Relaxed structures: ScNi2Al2

Films of ScNi2Al2 with (100) faces were cut to different thicknesses. Each has the bulk's composition, and bare surfaces. The in-plane lattice was held at the bulk's, and all atoms relaxed.

ScNi2Al2 (P4/nmm), relaxed in r2SCAN+rVV10:
{"group": "P4/nmm", "origin": 2, "cell": {"a": 3.799, "c": 10.311}, "sites": [["Al", "2b", 0.25, 0.75, 0.5], ["Al", "2c", 0.25, 0.25, 0.1327], ["Ni", "2a", 0.25, 0.75, 0], ["Ni", "2c", 0.25, 0.25, 0.3568], ["Sc", "2c", 0.25, 0.25, 0.7408]]}

The (100) surface of ScNi2Al2 (P4/nmm), 3.8 Å film, relaxed in r2SCAN:
10
Lattice="3.8092 0 0 0 10.332 0 0 0 14.8888" pbc="T T F"
Al 0 1.18 6.054
Sc 0 8.359 6.604
Ni 1.905 10.184 6.637
Al 1.905 4.666 6.701
Ni 0 3.346 7.175
Ni 1.905 6.986 7.714
Al 0 5.666 8.188
Ni 0 0.148 8.251
Sc 1.905 1.973 8.285
Al 1.905 9.152 8.835

The (100) surface of ScNi2Al2 (P4/nmm), 3.8 Å film, relaxed in PBEsol:
10
Lattice="3.7857 0 0 0 10.3519 0 0 0 14.8888" pbc="T T F"
Al 0 1.245 6.083
Sc 0 8.423 6.568
Ni 1.893 10.234 6.639
Al 1.893 4.63 6.706
Ni 0 3.352 7.276
Ni 1.893 7 7.613
Ni 0 0.118 8.249
Al 0 5.722 8.182
Sc 1.893 1.929 8.321
Al 1.893 9.107 8.806

The (100) surface of ScNi2Al2 (P4/nmm), 3.8 Å film, relaxed in r2SCAN+rVV10:
10
Lattice="3.799 0 0 0 10.3128 0 0 0 14.8888" pbc="T T F"
Al 0 1.179 6.05
Sc 0 8.341 6.598
Ni 1.9 10.161 6.64
Al 1.9 4.661 6.691
Ni 0 3.338 7.177
Ni 1.9 6.975 7.711
Ni 0 0.152 8.248
Al 0 5.651 8.198
Sc 1.9 1.972 8.291
Al 1.9 9.134 8.839

The (100) surface of ScNi2Al2 (P4/nmm), 5.7 Å film, relaxed in r2SCAN:
15
Lattice="3.8092 0 0 0 10.332 0 0 0 16.7776" pbc="T T F"
Al 0 1.414 6.421
Ni 0 3.766 6.439
Al 1.905 5.161 6.363
Sc 0 7.51 6.748
Ni 1.905 0.185 6.828
Sc 1.905 2.668 8.389
Al 0 5.05 8.389
Ni 1.905 6.59 8.389
Al 1.905 8.877 8.389
Ni 0 10.269 8.389
Ni 1.905 0.185 9.949
Sc 0 7.51 10.03
Ni 0 3.766 10.339
Al 0 1.414 10.357
Al 1.905 5.161 10.415

The (100) surface of ScNi2Al2 (P4/nmm), 5.7 Å film, relaxed in PBEsol:
15
Lattice="3.7857 0 0 0 10.3519 0 0 0 16.7776" pbc="T T F"
Al 1.893 5.175 6.349
Al 0 1.421 6.419
Ni 0 3.762 6.468
Ni 1.893 0.178 6.833
Sc 0 7.534 6.757
Sc 1.893 2.661 8.389
Al 0 5.07 8.389
Ni 1.893 6.605 8.389
Al 1.893 8.888 8.389
Ni 0 10.296 8.389
Ni 1.893 0.178 9.945
Sc 0 7.534 10.02
Ni 0 3.762 10.309
Al 0 1.421 10.359
Al 1.893 5.175 10.428

The (100) surface of ScNi2Al2 (P4/nmm), 5.7 Å film, relaxed in r2SCAN+rVV10:
15
Lattice="3.799 0 0 0 10.3128 0 0 0 16.7776" pbc="T T F"
Al 0 1.407 6.415
Ni 0 3.755 6.444
Al 1.9 5.155 6.36
Sc 0 7.509 6.741
Ni 1.9 0.173 6.826
Sc 1.9 2.664 8.389
Al 0 5.044 8.389
Ni 1.9 6.578 8.389
Al 1.9 8.857 8.389
Ni 0 10.254 8.389
Ni 1.9 0.173 9.952
Sc 0 7.509 10.037
Ni 0 3.755 10.333
Al 0 1.407 10.363
Al 1.9 5.155 10.418

The (100) surface of ScNi2Al2 (P4/nmm), 7.6 Å film, relaxed in r2SCAN:
20
Lattice="3.8092 0 0 0 10.332 0 0 0 18.6664" pbc="T T F"
Al 1.905 5.135 6.296
Al 0 1.201 6.414
Ni 0 3.639 6.407
Sc 0 7.786 6.876
Ni 1.905 10.236 6.902
Sc 1.905 2.736 8.086
Ni 1.905 6.542 8.215
Al 0 5.085 8.359
Ni 0 10.138 8.427
Al 1.905 8.785 8.732
Al 0 1.547 9.935
Ni 1.905 0.194 10.24
Al 1.905 5.247 10.307
Ni 0 3.79 10.452
Sc 0 7.596 10.58
Ni 0 0.096 11.764
Sc 1.905 2.546 11.79
Ni 1.905 6.693 12.259
Al 1.905 9.131 12.252
Al 0 5.197 12.37

The (100) surface of ScNi2Al2 (P4/nmm), 7.6 Å film, relaxed in PBEsol:
20
Lattice="3.7857 0 0 0 10.3519 0 0 0 18.6664" pbc="T T F"
Al 1.893 5.133 6.284
Al 0 1.17 6.442
Ni 0 3.609 6.425
Sc 0 7.844 6.895
Ni 1.893 10.204 6.948
Sc 1.893 2.753 8.065
Ni 1.893 6.541 8.201
Al 0 5.086 8.357
Ni 0 10.121 8.465
Al 1.893 8.76 8.789
Al 0 1.592 9.877
Ni 1.893 0.231 10.202
Al 1.893 5.266 10.309
Ni 0 3.811 10.466
Sc 0 7.599 10.602
Ni 0 0.147 11.718
Sc 1.893 2.508 11.771
Ni 1.893 6.743 12.241
Al 1.893 9.182 12.225
Al 0 5.219 12.383

The (100) surface of ScNi2Al2 (P4/nmm), 7.6 Å film, relaxed in r2SCAN+rVV10:
20
Lattice="3.799 0 0 0 10.3128 0 0 0 18.6664" pbc="T T F"
Al 1.9 5.126 6.293
Al 0 1.187 6.415
Ni 0 3.624 6.408
Sc 0 7.784 6.874
Ni 1.9 10.201 6.914
Sc 1.9 2.731 8.083
Ni 1.9 6.526 8.214
Al 0 5.073 8.358
Ni 0 10.114 8.437
Al 1.9 8.758 8.744
Al 0 1.555 9.922
Ni 1.9 0.199 10.229
Al 1.9 5.24 10.308
Ni 0 3.787 10.452
Sc 0 7.582 10.583
Ni 0 0.112 11.752
Sc 1.9 2.529 11.793
Ni 1.9 6.689 12.259
Al 1.9 9.126 12.252
Al 0 5.187 12.374
